Relaxed point defects in TlS (I4/mcm)

Each is one defect in a periodic cell, named by the atoms that it adds and removes. Nearby atoms may have rearranged, and its site needn't be the most stable one. Unless it was free, the lattice is the bulk crystal's, which may come from another functional.

S in place of one Tl atom (S25Tl23, charge -5), loosely relaxed in r2SCAN+rVV10:
48
Lattice="7.7605 -7.7605 0 3.8803 -3.8803 10.2826 -3.8803 -11.6408 3.4275" pbc="T T T"
Tl 3.979 -7.711 1.797
Tl 0.06 -3.642 1.761
S 1.374 -13.187 3.102
S -1.576 -10.134 3.069
S 5.402 -14.04 3.288
S 2.46 -9.148 3.338
S 1.385 -5.177 3.393
S 6.412 -10.238 3.545
S 5.188 -6.474 3.654
S 2.756 -16.265 4.798
Tl 3.742 -12.307 5.081
Tl 7.741 -11.759 5.146
Tl 0.255 -11.326 5.09
Tl -0.609 -7.891 5.082
Tl 7.851 -7.894 5.099
Tl 4.138 -18.842 5.164
Tl 0.092 -15.158 5.156
Tl 3.748 -7.92 5.193
S 9.068 -10.364 6.843
S 6.384 -13.02 6.899
S 5.207 -9.222 6.859
S 2.503 -6.477 6.908
S -1.394 -13.003 6.98
S 5.548 -17.093 7.128
S 2.481 -14.002 7.121
S 1.656 -10.051 7.341
Tl 3.988 -15.567 8.35
Tl -0.029 -11.517 8.517
Tl 3.947 -3.997 8.517
Tl 7.86 -15.553 8.576
Tl 0.041 -15.373 8.555
Tl 3.774 -11.725 8.622
Tl 7.71 -11.589 8.633
Tl 3.891 -7.88 8.582
S 2.572 -16.88 10.134
S 5.254 -14.208 10.237
S 1.368 -12.959 10.202
S 5.266 -6.332 10.197
S 9.13 -12.94 10.306
S 6.467 -18.024 10.364
S 6.532 -10.157 10.394
S 2.605 -8.997 10.446
Tl 3.93 -19.301 11.879
Tl 3.825 -15.505 11.926
Tl 7.965 -19.361 12.02
Tl 7.715 -15.551 11.972
Tl 3.928 -11.528 11.959
S 6.33 -20.921 13.218
